Relaxed surfaces of TiN (Fm-3m)

Miller indices refer to the conventional cell with roughly a = 4.2 Å. A slab's termination, or an adsorbate's site, needn't be the most stable one. Unless it was free, the lattice is the bulk crystal's, which may come from another functional.

A (100) slab (7 N and 7 Ti atoms), relaxed in r2SCAN+rVV10:
14
Lattice="2.9869 0 0 0 2.9869 0 0 0 27.3722" pbc="T T F"
N 1.493 1.493 7.294
Ti 0 0 7.458
N 0 0 9.448
Ti 1.493 1.493 9.472
Ti 0 0 11.563
N 1.493 1.493 11.58
N 0 0 13.686
Ti 1.493 1.493 13.686
Ti 0 0 15.809
N 1.493 1.493 15.792
N 0 0 17.924
Ti 1.493 1.493 17.901
Ti 0 0 19.914
N 1.493 1.493 20.078

A (310) slab (16 N and 16 Ti atoms), relaxed in r2SCAN+rVV10:
32
Lattice="4.2241 0 0 0 6.6789 0 0 0 24.7183" pbc="T T F"
N 2.112 0.146 7.315
Ti 0 0.206 7.49
N 0 2.047 7.986
Ti 2.112 2.006 8.171
N 2.112 3.984 8.671
Ti 0 3.9 8.803
Ti 2.112 5.911 9.198
N 0 6.003 9.275
N 2.112 1.325 10.028
Ti 0 1.332 10.06
N 0 3.341 10.71
Ti 2.112 3.372 10.746
N 2.112 5.347 11.348
Ti 0 5.37 11.289
Ti 2.112 0.646 12.005
N 0 0.67 12.025
Ti 0 2.693 12.713
N 2.112 2.669 12.693
Ti 2.112 4.649 13.429
N 0 4.672 13.37
Ti 0 6.647 13.973
N 2.112 6.677 14.009
N 0 2.014 14.691
Ti 2.112 2.007 14.659
N 2.112 4.015 15.443
Ti 0 4.108 15.521
Ti 2.112 6.118 15.915
N 0 6.034 16.047
Ti 0 1.334 16.547
N 2.112 1.292 16.732
Ti 2.112 3.133 17.228
N 0 3.193 17.403

A (310) slab (32 N and 32 Ti atoms), relaxed in r2SCAN+rVV10:
64
Lattice="4.2241 0 0 0 13.3577 0 0 0 25.3862" pbc="T T F"
N 2.112 0.189 7.335
Ti 0 0.235 7.504
N 0 2.071 8.02
N 0 8.786 7.964
Ti 2.112 8.841 8.135
Ti 2.112 2.036 8.204
N 2.112 10.671 8.643
N 2.112 4.028 8.676
Ti 0 10.63 8.782
Ti 0 3.966 8.863
Ti 2.112 12.613 9.24
N 0 5.953 9.335
N 0 12.717 9.29
Ti 2.112 5.871 9.445
Ti 0 7.88 9.863
N 2.112 7.992 9.936
N 2.112 1.33 10.044
Ti 0 1.332 10.077
N 0 3.327 10.748
N 0 10.013 10.659
Ti 2.112 10.021 10.699
Ti 2.112 3.348 10.781
N 2.112 12.03 11.335
Ti 0 12.081 11.297
Ti 0 5.338 11.406
N 2.112 5.341 11.39
Ti 2.112 7.364 11.937
Ti 2.112 0.675 12.019
N 0 7.358 11.962
N 0 0.665 12.08
Ti 0 9.356 12.649
Ti 0 2.666 12.737
N 2.112 2.665 12.73
N 2.112 9.357 12.656
N 0 11.357 13.307
N 0 4.664 13.424
Ti 2.112 4.658 13.45
Ti 2.112 11.347 13.367
Ti 0 6.684 13.98
N 2.112 6.681 13.996
Ti 0 13.299 14.09
N 2.112 13.349 14.052
N 0 8.695 14.638
Ti 2.112 8.674 14.605
N 0 2.009 14.727
Ti 2.112 2.001 14.688
Ti 0 10.69 15.309
N 2.112 10.692 15.342
N 2.112 4.03 15.45
Ti 0 4.142 15.523
Ti 2.112 6.151 15.941
N 0 6.069 16.051
N 0 12.662 16.096
Ti 2.112 12.767 16.146
Ti 0 8.056 16.523
Ti 0 1.392 16.604
N 2.112 1.351 16.743
N 2.112 7.994 16.71
Ti 2.112 9.986 17.182
Ti 2.112 3.181 17.251
N 0 3.236 17.422
N 0 9.95 17.366
Ti 0 11.787 17.883
N 2.112 11.833 18.051

A (110) slab (20 N and 20 Ti atoms), relaxed in r2SCAN+rVV10:
40
Lattice="4.2241 0 0 0 5.9738 0 0 0 29.6344" pbc="T T F"
N 2.112 0 7.405
Ti 0 0 7.589
N 0 1.467 8.817
N 0 4.507 8.817
Ti 2.112 1.414 8.908
Ti 2.112 4.56 8.908
Ti 0 2.987 10.205
N 2.112 0 10.342
N 2.112 2.987 10.318
Ti 0 0 10.429
N 0 1.517 11.832
Ti 2.112 1.505 11.821
N 0 4.457 11.832
Ti 2.112 4.469 11.821
N 2.112 0 13.316
Ti 0 2.987 13.32
N 2.112 2.987 13.319
Ti 0 0 13.36
N 0 1.505 14.817
Ti 2.112 1.488 14.817
N 0 4.469 14.817
Ti 2.112 4.486 14.817
Ti 0 0 16.274
N 2.112 0 16.319
Ti 0 2.987 16.315
N 2.112 2.987 16.316
N 0 1.517 17.803
Ti 2.112 1.505 17.813
N 0 4.457 17.803
Ti 2.112 4.469 17.813
Ti 0 0 19.205
N 2.112 0 19.293
N 2.112 2.987 19.316
Ti 0 2.987 19.429
Ti 2.112 1.414 20.727
Ti 2.112 4.56 20.727
N 0 1.467 20.818
N 0 4.507 20.818
Ti 0 0 22.045
N 2.112 0 22.229

A (511) slab (30 N and 30 Ti atoms), relaxed in r2SCAN+rVV10:
60
Lattice="5.9738 0 0 -1.4934 7.7601 0 0 0 26.8939" pbc="T T F"
Ti 0.001 0.366 7.494
N 1.413 1.555 7.77
N 4.562 1.556 7.769
Ti 2.989 2.815 8.287
Ti -0.003 2.981 8.364
N 1.504 4.333 8.52
N 4.471 4.316 8.548
Ti 0.035 5.698 9.069
Ti 2.964 5.65 9.055
N 4.478 7.202 9.253
N 1.499 7.139 9.389
Ti 1.553 0.794 9.759
Ti 4.422 0.795 9.765
N -0.002 2.302 10.209
N 2.99 2.285 10.184
Ti 1.501 3.728 10.64
Ti 4.473 3.738 10.654
N -0.005 5.182 11
N 2.996 5.185 10.991
Ti 4.485 6.656 11.336
Ti 1.497 6.597 11.465
N 1.493 0.282 11.826
N 4.482 0.281 11.825
Ti 0.002 1.742 12.207
Ti 2.982 1.714 12.18
N 4.481 3.15 12.659
N 1.493 3.157 12.666
Ti -0.009 4.615 13.032
Ti 2.998 4.598 13.009
N 1.493 6.036 13.447
N 4.48 6.036 13.447
Ti -0.011 7.473 13.885
Ti 2.996 7.456 13.862
N 0 1.162 14.235
N 2.987 1.154 14.227
Ti 1.498 2.598 14.714
Ti 4.478 2.569 14.687
N -0.002 4.03 15.069
N 2.987 4.029 15.068
Ti 1.49 5.475 15.429
Ti 4.475 5.415 15.558
N -0.009 6.886 15.903
N 2.992 6.89 15.894
Ti 0.007 0.573 16.24
Ti 2.979 0.583 16.254
N 1.49 2.026 16.71
N 4.482 2.009 16.685
Ti 0.058 3.516 17.129
Ti 2.927 3.518 17.135
N 1.488 4.932 17.505
N 4.483 4.87 17.641
Ti 0.023 6.421 17.839
Ti 2.952 6.374 17.825
N -1.484 7.755 18.346
N 1.483 7.739 18.374
Ti 4.483 1.331 18.53
Ti 1.491 1.497 18.607
N -0.082 2.755 19.125
N 3.067 2.756 19.124
Ti 4.48 3.945 19.4
